Relaxed structures: I4/mmm K2MgH4(001) on Fm-3m CaTe(100)

5 cells of K2MgH4(001) on 4 of CaTe(100), with [120] along [011]; the film is strained by +0.9% and +0.9% in the plane and −0.2% along its normal. The learned potential PET-MAD placed the film on the substrate, for up to three pairs of terminations. DFT then relaxed up to 6 Å on each side of the interface, with the rest of the substrate held and the rest of the film rigid, and the same atoms of each slab alone.

The interface (24 Ca, 60 H, 30 K, 15 Mg and 24 Te atoms), relaxed in r2SCAN+rVV10:
153
Lattice="8.994 0 0 0 8.994 0 0 0 50.4" pbc="T T F"
Te 0.003 -0.001 6.866
Te 4.5 -0.001 6.866
Te 0.003 4.496 6.866
Te 4.5 4.496 6.866
Ca 2.253 2.248 7.031
Ca 6.75 2.248 7.031
Ca 2.253 6.745 7.031
Ca 6.75 6.745 7.031
Ca 0.007 0.003 10.072
Ca 4.504 0.003 10.072
Te 2.251 2.25 10.123
Te 6.748 2.25 10.123
Ca 0.007 4.5 10.072
Ca 4.504 4.5 10.072
Te 2.251 6.747 10.123
Te 6.748 6.747 10.123
Te 0 0 13.277
Te 4.497 0 13.277
Ca 2.248 2.248 13.277
Ca 6.745 2.248 13.277
Te 0 4.497 13.277
Te 4.497 4.497 13.277
Ca 2.248 6.745 13.277
Ca 6.745 6.745 13.277
Ca 0 0 16.457
Ca 4.497 0 16.457
Te 2.248 2.248 16.457
Te 6.745 2.248 16.457
Ca 0 4.497 16.457
Ca 4.497 4.497 16.457
Te 2.248 6.745 16.457
Te 6.745 6.745 16.457
Te 4.496 4.493 19.54
Te -0.001 4.493 19.588
Te 4.496 8.99 19.588
Ca 2.225 2.228 19.657
Ca 6.761 2.221 19.658
Ca 2.232 6.764 19.657
Ca 6.768 6.758 19.658
Te -0.001 8.99 19.679
Ca 4.496 4.491 22.546
Ca -0.001 4.491 22.651
Ca 4.496 8.988 22.651
Te 2.261 2.28 22.857
Te 6.707 2.255 22.859
Te 2.286 6.726 22.857
Te 6.732 6.702 22.858
Ca 0 8.987 23.041
H 0.002 8.985 25.334
K 6.332 0.947 26.241
K 0.96 2.657 26.241
K 8.04 6.317 26.242
K 2.668 8.026 26.24
H 3.672 1.723 26.3
H 7.263 3.656 26.302
K 4.503 4.485 26.326
H 1.737 5.314 26.301
H 5.329 7.247 26.302
H 1.751 0.846 28.178
H 8.141 1.738 28.179
Mg 3.624 1.766 28.228
Mg 7.222 3.61 28.229
Mg 1.781 5.362 28.228
H 0.859 7.235 28.179
Mg 5.376 7.207 28.228
H 7.249 8.129 28.178
H 5.428 2.692 28.254
H 2.707 3.559 28.253
H 0.004 4.486 28.301
H 6.296 5.414 28.254
H 3.573 6.281 28.254
H 4.5 8.983 28.3
Mg 0.003 8.984 28.408
K 6.277 0.906 30.181
H 3.576 1.773 30.224
K 0.921 2.71 30.182
H 7.215 3.562 30.225
K 4.502 4.487 30.164
H 1.789 5.411 30.224
K 8.081 6.263 30.179
H 5.426 7.2 30.224
K 2.724 8.066 30.18
H 0.004 8.983 30.307
H 6.305 0.886 32.946
H 0.909 2.685 32.946
H 4.506 4.484 32.946
H 8.104 6.283 32.946
H 2.708 8.082 32.946
K 3.606 1.785 32.996
K 7.203 3.584 32.996
K 1.807 5.383 32.996
K 5.405 7.181 32.996
K 0.008 8.98 32.996
H 1.805 0.886 34.941
Mg 6.304 0.886 34.94
H 8.104 1.783 34.939
Mg 0.907 2.685 34.94
H 5.402 2.685 34.941
H 2.707 3.582 34.939
H 0.006 4.484 34.941
Mg 4.505 4.483 34.94
H 6.305 5.38 34.939
H 3.603 6.282 34.941
Mg 8.102 6.282 34.94
H 0.909 7.179 34.939
Mg 2.706 8.081 34.94
H 7.201 8.081 34.941
H 4.506 8.978 34.939
H 6.305 0.886 36.934
K 3.606 1.785 36.883
H 0.909 2.685 36.934
K 7.203 3.584 36.883
H 4.506 4.484 36.934
K 1.807 5.383 36.883
H 8.104 6.283 36.934
K 5.404 7.181 36.883
H 2.708 8.082 36.934
K 0.008 8.98 36.883
H 3.605 1.783 39.629
H 7.202 3.582 39.629
H 1.806 5.381 39.629
H 5.403 7.18 39.629
H 0.007 8.979 39.629
K 6.298 0.881 39.7
K 0.902 2.68 39.7
K 4.499 4.479 39.7
K 8.097 6.278 39.7
K 2.7 8.076 39.7
H 1.806 0.885 41.609
Mg 3.606 1.784 41.625
H 8.106 1.787 41.607
H 5.403 2.684 41.609
H 2.71 3.586 41.607
Mg 7.203 3.583 41.625
H 0.007 4.482 41.609
Mg 1.807 5.381 41.625
H 6.308 5.384 41.607
H 3.605 6.281 41.609
H 0.911 7.183 41.607
Mg 5.404 7.18 41.625
H 7.202 8.08 41.609
Mg 0.008 8.979 41.625
H 4.509 8.982 41.607
K 6.302 0.88 43.553
H 3.6 1.78 43.595
K 0.906 2.679 43.553
H 7.198 3.578 43.595
K 4.503 4.478 43.553
H 1.802 5.377 43.595
K 8.101 6.277 43.553
H 5.399 7.176 43.595
K 2.705 8.075 43.553
H 0.003 8.975 43.595

The strained slab of I4/mmm K2MgH4(001) alone (60 H, 30 K and 15 Mg atoms), relaxed in r2SCAN+rVV10:
105
Lattice="8.994 0 0 0 8.994 0 0 0 30.72" pbc="T T F"
K 6.309 0.886 6.745
H 3.61 1.786 6.688
K 0.911 2.685 6.747
H 7.207 3.584 6.689
K 4.509 4.484 6.745
H 1.81 5.383 6.689
K 8.107 6.282 6.745
H 5.408 7.181 6.689
K 2.71 8.082 6.745
H 0.012 8.98 6.688
H 1.811 0.886 8.679
Mg 3.61 1.786 8.675
H 8.107 1.786 8.679
H 5.409 2.686 8.679
H 2.71 3.585 8.679
Mg 7.207 3.585 8.675
H 0.012 4.485 8.679
Mg 1.811 5.384 8.675
H 6.308 5.384 8.679
H 3.61 6.284 8.679
H 0.912 7.183 8.679
Mg 5.409 7.183 8.675
H 7.207 8.082 8.679
Mg 0.012 8.981 8.675
H 4.51 8.981 8.679
K 6.308 0.887 10.606
K 0.912 2.686 10.605
K 4.509 4.485 10.606
K 8.107 6.284 10.606
K 2.711 8.083 10.605
H 3.611 1.787 10.664
H 7.208 3.585 10.664
H 1.812 5.385 10.664
H 5.409 7.183 10.664
H 0.013 8.982 10.664
H 6.309 0.886 13.355
K 3.61 1.785 13.405
H 0.913 2.685 13.355
K 7.208 3.584 13.405
H 4.511 4.484 13.355
K 1.811 5.383 13.405
H 8.108 6.283 13.355
K 5.409 7.181 13.405
H 2.712 8.082 13.355
K 0.012 8.98 13.405
H 1.809 0.886 15.35
Mg 6.308 0.886 15.349
H 8.108 1.783 15.348
Mg 0.911 2.685 15.349
H 5.407 2.685 15.35
H 2.712 3.582 15.348
H 0.01 4.484 15.35
Mg 4.509 4.483 15.349
H 6.309 5.38 15.348
H 3.608 6.282 15.35
Mg 8.107 6.282 15.349
H 0.913 7.179 15.348
Mg 2.71 8.081 15.349
H 7.205 8.081 15.35
H 4.511 8.978 15.348
H 6.31 0.886 17.343
K 3.61 1.785 17.292
H 0.913 2.685 17.343
K 7.208 3.584 17.292
H 4.511 4.484 17.343
K 1.811 5.383 17.292
H 8.108 6.283 17.343
K 5.409 7.181 17.292
H 2.712 8.082 17.343
K 0.012 8.98 17.292
H 3.609 1.783 20.038
H 7.207 3.582 20.038
H 1.81 5.381 20.038
H 5.408 7.18 20.038
H 0.011 8.979 20.038
K 6.302 0.881 20.109
K 0.906 2.68 20.109
K 4.504 4.479 20.109
K 8.101 6.278 20.109
K 2.705 8.076 20.109
H 1.81 0.885 22.018
Mg 3.61 1.784 22.035
H 8.111 1.787 22.016
H 5.408 2.684 22.018
H 2.714 3.586 22.016
Mg 7.207 3.583 22.035
H 0.011 4.482 22.018
Mg 1.811 5.381 22.035
H 6.312 5.384 22.016
H 3.609 6.281 22.018
H 0.915 7.183 22.016
Mg 5.409 7.18 22.035
H 7.207 8.08 22.018
Mg 0.012 8.979 22.035
H 4.513 8.982 22.016
K 6.306 0.88 23.962
H 3.605 1.78 24.004
K 0.91 2.679 23.962
H 7.202 3.578 24.004
K 4.508 4.478 23.962
H 1.806 5.377 24.004
K 8.105 6.277 23.962
H 5.404 7.176 24.004
K 2.709 8.075 23.962
H 0.007 8.975 24.004
